Relaxed structures: Na3CrH6

In Na3CrH6, one Cr atom in 7 was replaced by Mn, Zn or Cd. All runs used one cell of 70 atoms, in which the atoms and the lattice relaxed.

Na3CrH6 (R-3), spin-polarized, relaxed in PBEsol:
{"group": "R-3", "cell": {"a": 5.42, "c": 13.083}, "sites": [["Cr", "3b", 0, 0, 0.5], ["H", "18f", 0.0477, 0.451, 0.2418], ["Na", "3a", 0, 0, 0], ["Na", "6c", 0, 0, 0.2536]]}

Na3CrH6 (R-3), spin-polarized, relaxed in r2SCAN+rVV10:
{"group": "R-3", "cell": {"a": 5.415, "c": 13.065}, "sites": [["Cr", "3b", 0, 0, 0.5], ["H", "18f", 0.0463, 0.5983, 0.2422], ["Na", "3a", 0, 0, 0], ["Na", "6c", 0, 0, 0.2542]]}

Mn substituting for Cr in Na3CrH6 (R-3), 1 in 7, spin-polarized, relaxed in r2SCAN:
{"group": "R-3", "cell": {"a": 14.356, "c": 13.082}, "sites": [["Cr", "18f", 0.0477, 0.8093, 0.1672], ["H", "18f", 0.003, 0.6317, 0.9076], ["H", "18f", 0.0077, 0.0975, 0.4272], ["H", "18f", 0.0088, 0.474, 0.2404], ["H", "18f", 0.0451, 0.1802, 0.758], ["H", "18f", 0.0521, 0.4399, 0.5767], ["H", "18f", 0.0603, 0.9133, 0.092], ["H", "18f", 0.0835, 0.5174, 0.9119], ["Mn", "3b", 0, 0, 0.5], ["Na", "3a", 0, 0, 0], ["Na", "6c", 0, 0, 0.2586], ["Na", "18f", 0.0471, 0.8092, 0.6664], ["Na", "18f", 0.0472, 0.8109, 0.4134], ["Na", "18f", 0.0483, 0.8101, 0.9216]]}

Mn substituting for Cr in Na3CrH6 (R-3), 1 in 7, spin-polarized, relaxed in PBEsol:
{"group": "R-3", "cell": {"a": 14.313, "c": 13.046}, "sites": [["Cr", "18f", 0.0478, 0.2385, 0.1671], ["H", "18f", 0.0026, 0.3724, 0.9075], ["H", "18f", 0.0076, 0.9117, 0.4252], ["H", "18f", 0.0078, 0.5337, 0.2406], ["H", "18f", 0.0451, 0.8637, 0.7581], ["H", "18f", 0.0514, 0.6128, 0.576], ["H", "18f", 0.0589, 0.1466, 0.0921], ["H", "18f", 0.0845, 0.5666, 0.9111], ["Mn", "3b", 0, 0, 0.5], ["Na", "3a", 0, 0, 0], ["Na", "6c", 0, 0, 0.2567], ["Na", "18f", 0.0471, 0.2376, 0.6663], ["Na", "18f", 0.0473, 0.2369, 0.4136], ["Na", "18f", 0.0482, 0.2383, 0.9204]]}

Mn substituting for Cr in Na3CrH6 (R-3), 1 in 7, spin-polarized, relaxed in r2SCAN+rVV10:
{"group": "R-3", "cell": {"a": 14.297, "c": 13.023}, "sites": [["Cr", "18f", 0.0477, 0.8093, 0.1671], ["H", "18f", 0.0026, 0.6314, 0.9079], ["H", "18f", 0.0074, 0.0977, 0.4269], ["H", "18f", 0.0089, 0.4742, 0.2409], ["H", "18f", 0.0453, 0.1802, 0.7577], ["H", "18f", 0.0516, 0.4398, 0.5767], ["H", "18f", 0.0601, 0.9136, 0.0918], ["H", "18f", 0.0835, 0.5169, 0.9118], ["Mn", "3b", 0, 0, 0.5], ["Na", "3a", 0, 0, 0], ["Na", "6c", 0, 0, 0.2579], ["Na", "18f", 0.0471, 0.8093, 0.6664], ["Na", "18f", 0.0473, 0.8111, 0.4136], ["Na", "18f", 0.0482, 0.81, 0.9211]]}

Zn substituting for Cr in Na3CrH6 (R-3), 1 in 7, spin-polarized, relaxed in r2SCAN:
70
Lattice="-8.1097 1.5893 4.4022 -2.6891 7.8342 -4.3351 -5.4271 -6.3453 -4.445" pbc="T T T"
Na -8.116 1.49 -8.771
H -6.664 -0.31 -5.483
H -10.31 1.203 -5.543
Na -8.076 1.45 -5.442
H -7.436 3.693 -5.29
Na -8.098 -1.727 -4.491
Na -10.816 3.099 -4.51
Na -5.414 3.199 -4.504
H -6.219 -2.293 -3.455
Na -8.102 -4.736 -3.418
Na -10.713 -0.06 -3.367
Na -13.423 4.587 -3.365
H -9.531 -2.884 -3.254
Na -5.484 -0.054 -3.341
H -12.164 1.836 -3.259
Na -2.76 4.646 -3.255
H -8.395 -0.101 -3.151
H -6.838 1.929 -3.213
H -9.174 2.324 -3.205
H -14.5 2.489 -3.185
H -3.82 2.454 -3.183
Na -8.103 4.572 -3.157
H -5.817 4.984 -3.221
H -4.015 6.584 -3.165
H -5.732 -4.628 -3.123
H -11.843 -2.092 -3.103
H -10.941 4.794 -3.066
H -6.302 7.37 -3.077
H -3.944 -2.965 -2.983
H -13.949 0.141 -3.039
H -3.18 0.055 -2.993
H -9.191 6.521 -2.799
Cr -10.871 -3.195 -2.22
Cr -5.468 -3.2 -2.21
Zn -8.112 1.543 -2.191
Cr -2.748 1.524 -2.196
Cr -13.477 1.553 -2.176
Cr -10.767 6.276 -2.165
Cr -5.362 6.268 -2.151
H -7.017 -3.45 -1.521
H -12.334 6.048 -1.475
H -2.229 2.956 -1.39
H -9.938 -4.288 -1.275
H -5.266 -1.727 -1.301
Na -8.133 -1.5 -1.253
H -13.087 3.004 -1.328
H -4.387 5.149 -1.292
H -10.531 7.709 -1.251
H -12.228 -3.513 -1.223
H -10.433 -1.897 -1.158
H -12.422 0.62 -1.172
H -1.709 0.598 -1.195
H -7.043 0.756 -1.189
H -9.391 1.149 -1.178
H -7.833 3.179 -1.246
Na -13.441 -1.558 -1.078
H -4.028 1.278 -1.063
Na -10.76 3.122 -1.056
H -6.687 5.957 -1.098
Na -2.804 -1.495 -0.997
Na -5.527 3.132 -1.005
H -10.07 5.373 -0.885
Na -8.129 7.804 -0.945
Na -10.789 -0.102 0.145
Na -5.418 -0.03 0.136
Na -8.154 4.784 0.108
H -8.746 -0.622 0.881
Na -8.139 1.625 1.094
H -9.595 3.336 1.061
H -5.907 1.864 1.174

Zn substituting for Cr in Na3CrH6 (R-3), 1 in 7, spin-polarized, relaxed in PBEsol:
70
Lattice="-8.0895 1.5888 4.3839 -2.6842 7.8106 -4.313 -5.4106 -6.3265 -4.4271" pbc="T T T"
Na -8.094 1.485 -8.729
H -6.639 -0.326 -5.458
H -10.296 1.203 -5.53
Na -8.056 1.445 -5.427
H -7.447 3.684 -5.236
Na -8.079 -1.728 -4.466
Na -10.778 3.104 -4.498
Na -5.396 3.188 -4.49
Na -8.079 -4.726 -3.409
H -6.186 -2.304 -3.44
H -9.519 -2.874 -3.252
Na -10.687 -0.058 -3.345
Na -5.46 -0.054 -3.316
Na -13.384 4.572 -3.348
H -12.135 1.838 -3.233
H -6.798 1.916 -3.193
H -9.134 2.329 -3.216
H -3.8 2.441 -3.176
H -14.466 2.48 -3.155
Na -2.76 4.637 -3.234
H -5.789 4.974 -3.205
H -5.701 -4.616 -3.09
H -11.814 -2.091 -3.08
H -8.365 -0.092 -3.134
Na -8.083 4.566 -3.142
H -4.014 6.569 -3.141
H -6.284 7.336 -3.072
H -3.934 -2.962 -2.959
H -3.171 0.05 -2.961
H -13.91 0.162 -3.032
H -10.904 4.789 -3.05
H -9.161 6.5 -2.739
Cr -10.836 -3.182 -2.21
Cr -5.447 -3.192 -2.189
Zn -8.091 1.541 -2.18
Cr -2.742 1.518 -2.192
Cr -13.44 1.554 -2.158
Cr -10.746 6.262 -2.164
Cr -5.354 6.249 -2.139
H -7.011 -3.433 -1.565
H -12.307 6.038 -1.488
H -2.224 2.934 -1.38
H -9.917 -4.261 -1.257
H -5.259 -1.726 -1.295
H -13.053 3.004 -1.337
H -4.373 5.142 -1.293
H -10.522 7.692 -1.261
H -12.189 -3.506 -1.227
H -10.42 -1.891 -1.152
Na -8.112 -1.499 -1.244
H -12.399 0.63 -1.155
H -1.702 0.603 -1.2
H -7.043 0.744 -1.153
H -9.386 1.156 -1.176
H -7.82 3.164 -1.241
Na -13.399 -1.554 -1.076
H -4.014 1.272 -1.067
Na -10.743 3.116 -1.059
H -6.655 5.94 -1.076
Na -2.799 -1.487 -0.992
Na -5.511 3.126 -1.006
H -10.062 5.377 -0.878
Na -8.109 7.788 -0.932
Na -5.415 -0.04 0.145
Na -8.133 4.778 0.106
Na -10.763 -0.095 0.153
H -8.696 -0.619 0.853
Na -8.116 1.623 1.101
H -9.577 3.344 1.055
H -5.879 1.861 1.18

Zn substituting for Cr in Na3CrH6 (R-3), 1 in 7, spin-polarized, relaxed in r2SCAN+rVV10:
70
Lattice="-8.0781 1.5841 4.381 -2.6803 7.8029 -4.3155 -5.404 -6.3169 -4.4227" pbc="T T T"
Na -8.084 1.487 -8.729
H -6.64 -0.307 -5.451
H -10.271 1.203 -5.51
Na -8.044 1.452 -5.418
H -7.403 3.681 -5.26
Na -8.068 -1.716 -4.471
Na -10.776 3.091 -4.489
Na -5.39 3.184 -4.483
Na -8.067 -4.711 -3.401
H -6.197 -2.28 -3.441
Na -10.672 -0.056 -3.349
Na -5.46 -0.05 -3.325
Na -13.368 4.572 -3.349
H -9.488 -2.867 -3.243
H -12.115 1.834 -3.248
H -6.806 1.924 -3.206
H -9.145 2.318 -3.194
H -3.807 2.448 -3.169
H -14.447 2.491 -3.168
Na -2.754 4.628 -3.242
H -5.796 4.96 -3.208
H -3.997 6.558 -3.151
H -5.711 -4.612 -3.105
H -11.797 -2.073 -3.089
H -8.363 -0.097 -3.131
Na -8.074 4.556 -3.149
H -10.9 4.771 -3.053
H -6.28 7.343 -3.065
H -3.925 -2.952 -2.974
H -13.9 0.145 -3.031
H -3.171 0.051 -2.981
H -9.154 6.495 -2.792
Cr -10.826 -3.177 -2.21
Cr -5.445 -3.184 -2.198
Zn -8.081 1.539 -2.18
Cr -2.737 1.517 -2.187
Cr -13.424 1.551 -2.165
Cr -10.726 6.251 -2.157
Cr -5.343 6.242 -2.14
H -6.992 -3.432 -1.51
H -12.289 6.025 -1.463
H -2.216 2.944 -1.378
H -9.896 -4.269 -1.266
H -5.243 -1.712 -1.293
H -13.031 2.999 -1.319
H -4.37 5.122 -1.284
H -12.183 -3.495 -1.216
Na -8.1 -1.492 -1.24
H -12.37 0.619 -1.165
H -1.699 0.588 -1.19
H -7.01 0.754 -1.178
H -9.358 1.146 -1.164
H -7.802 3.168 -1.244
H -10.488 7.685 -1.249
H -10.391 -1.88 -1.15
Na -13.384 -1.549 -1.07
H -4.014 1.272 -1.054
Na -10.72 3.11 -1.052
H -6.666 5.932 -1.087
Na -2.794 -1.489 -0.992
Na -5.505 3.12 -1.002
H -10.027 5.352 -0.879
Na -8.1 7.77 -0.941
Na -10.75 -0.095 0.143
Na -5.395 -0.031 0.135
Na -8.121 4.764 0.11
H -8.719 -0.62 0.872
H -9.555 3.325 1.049
Na -8.108 1.614 1.09
H -5.883 1.855 1.162

Cd substituting for Cr in Na3CrH6 (R-3), 1 in 7, spin-polarized, relaxed in r2SCAN:
{"group": "R-3", "cell": {"a": 14.488, "c": 13.205}, "sites": [["Cd", "3b", 0, 0, 0.5], ["Cr", "18f", 0.0485, 0.811, 0.1666], ["H", "18f", 0.0041, 0.4661, 0.2485], ["H", "18f", 0.0046, 0.6281, 0.9102], ["H", "18f", 0.0133, 0.1143, 0.4176], ["H", "18f", 0.0361, 0.1731, 0.7528], ["H", "18f", 0.0534, 0.4465, 0.5694], ["H", "18f", 0.0571, 0.9119, 0.0912], ["H", "18f", 0.0803, 0.5084, 0.8987], ["Na", "3a", 0, 0, 0], ["Na", "6c", 0, 0, 0.251], ["Na", "18f", 0.0438, 0.8071, 0.9224], ["Na", "18f", 0.0473, 0.8084, 0.4107], ["Na", "18f", 0.0507, 0.8075, 0.6728]]}

Cd substituting for Cr in Na3CrH6 (R-3), 1 in 7, spin-polarized, relaxed in PBEsol:
{"group": "R-3", "cell": {"a": 14.436, "c": 13.158}, "sites": [["Cd", "3b", 0, 0, 0.5], ["Cr", "18f", 0.049, 0.2377, 0.167], ["H", "18f", 0.0023, 0.5379, 0.2503], ["H", "18f", 0.0037, 0.3789, 0.9113], ["H", "18f", 0.0109, 0.8976, 0.4175], ["H", "18f", 0.0335, 0.8612, 0.7508], ["H", "18f", 0.053, 0.6063, 0.5664], ["H", "18f", 0.0542, 0.1443, 0.0914], ["H", "18f", 0.0809, 0.5748, 0.8938], ["Na", "3a", 0, 0, 0], ["Na", "6c", 0, 0, 0.2508], ["Na", "18f", 0.0428, 0.2363, 0.9219], ["Na", "18f", 0.0477, 0.2383, 0.4128], ["Na", "18f", 0.0514, 0.2438, 0.6743]]}

Cd substituting for Cr in Na3CrH6 (R-3), 1 in 7, spin-polarized, relaxed in r2SCAN+rVV10:
{"group": "R-3", "cell": {"a": 14.427, "c": 13.141}, "sites": [["Cd", "3b", 0, 0, 0.5], ["Cr", "18f", 0.0483, 0.2374, 0.1667], ["H", "18f", 0.0043, 0.3759, 0.9103], ["H", "18f", 0.0046, 0.5377, 0.2481], ["H", "18f", 0.0135, 0.8988, 0.4174], ["H", "18f", 0.0371, 0.8635, 0.7529], ["H", "18f", 0.0532, 0.607, 0.5701], ["H", "18f", 0.0571, 0.1448, 0.0912], ["H", "18f", 0.0806, 0.5719, 0.8997], ["Na", "3a", 0, 0, 0], ["Na", "6c", 0, 0, 0.2513], ["Na", "18f", 0.0439, 0.2366, 0.922], ["Na", "18f", 0.0473, 0.2391, 0.4113], ["Na", "18f", 0.0507, 0.2433, 0.6727]]}
